Relaxed crystal structures

Mg3Fe3(AsO4)4 (P21/c), relaxed in r2SCAN+U:
{"group": "P2_1/c", "cell": {"a": 8.408, "b": 5.136, "c": 16.057, "beta": 110.95}, "sites": [["Mg", "2a", 0, 0, 0], ["Mg", "4e", 0.3179, 0.0562, 0.2895], ["Fe", "2d", 0.5, 0, 0.5], ["Fe", "4e", 0.1994, 0.5189, 0.3747], ["As", "4e", 0.0395, 0.0123, 0.6486], ["As", "4e", 0.4154, 0.508, 0.6049], ["O", "4e", 0.0127, 0.6901, 0.6251], ["O", "4e", 0.0859, 0.1829, 0.5734], ["O", "4e", 0.1519, 0.6049, 0.8424], ["O", "4e", 0.1908, 0.092, 0.7487], ["O", "4e", 0.2479, 0.5708, 0.5122], ["O", "4e", 0.3947, 0.5918, 0.6995], ["O", "4e", 0.427, 0.2154, 0.9048], ["O", "4e", 0.4927, 0.7121, 0.893]]}

LaFeO3 (R-3c), relaxed in r2SCAN+U:
{"group": "R-3c", "cell": {"a": 5.596, "c": 13.454}, "sites": [["La", "6a", 0, 0, 0.25], ["Fe", "6b", 0, 0, 0], ["O", "18e", 0.4302, 0, 0.25]]}

LiFeGe2O6 (C2/c), relaxed in r2SCAN+U:
{"group": "C2/c", "cell": {"a": 9.68, "b": 8.848, "c": 5.223, "beta": 102.96}, "sites": [["Li", "4e", 0, 0.2361, 0.25], ["Fe", "4e", 0, 0.6019, 0.25], ["Ge", "8f", 0.2009, 0.0921, 0.7812], ["O", "8f", 0.1124, 0.4183, 0.1263], ["O", "8f", 0.1226, 0.2534, 0.63], ["O", "8f", 0.1402, 0.0639, 0.0735]]}

FeInO3 (P63/mmc), relaxed in r2SCAN+U:
{"group": "P6_3/mmc", "cell": {"a": 3.342, "c": 12.221}, "sites": [["Fe", "2c", "1/3", "2/3", 0.25], ["In", "2a", 0, 0, 0], ["O", "2b", 0, 0, 0.25], ["O", "4f", "1/3", "2/3", 0.0856]]}

TmFeO3 (Pnma), relaxed in r2SCAN+U:
{"group": "Pnma", "cell": {"a": 5.558, "b": 7.574, "c": 5.207}, "sites": [["Tm", "4c", 0.0724, 0.25, 0.4781], ["Fe", "4a", 0, 0, 0], ["O", "4c", 0.4532, 0.25, 0.6227], ["O", "8d", 0.1934, 0.5626, 0.6898]]}

BaYFe2O5 (Pmma), relaxed in r2SCAN+U:
{"group": "Pmma", "cell": {"a": 8.069, "b": 3.844, "c": 7.568}, "sites": [["Ba", "2a", 0, 0, 0], ["Y", "2c", 0, 0, 0.5], ["Fe", "2f", 0.25, 0.5, 0.255], ["Fe", "2f", 0.25, 0.5, 0.731], ["O", "2e", 0.25, 0, 0.3143], ["O", "2e", 0.25, 0, 0.6775], ["O", "2f", 0.25, 0.5, 0.0051], ["O", "4j", 0.0127, 0.5, 0.3126]]}

Sr2FeWO6 (P21/c), relaxed in r2SCAN+U:
{"group": "P2_1/c", "cell": {"a": 5.695, "b": 5.674, "c": 9.721, "beta": 126.11}, "sites": [["Sr", "4e", 0.2533, 0.0246, 0.7488], ["Fe", "2a", 0, 0, 0], ["W", "2d", 0.5, 0, 0.5], ["O", "4e", 0.1982, 0.0058, 0.2584], ["O", "4e", 0.2718, 0.7102, 0.0318], ["O", "4e", 0.3219, 0.2367, 0.0298]]}
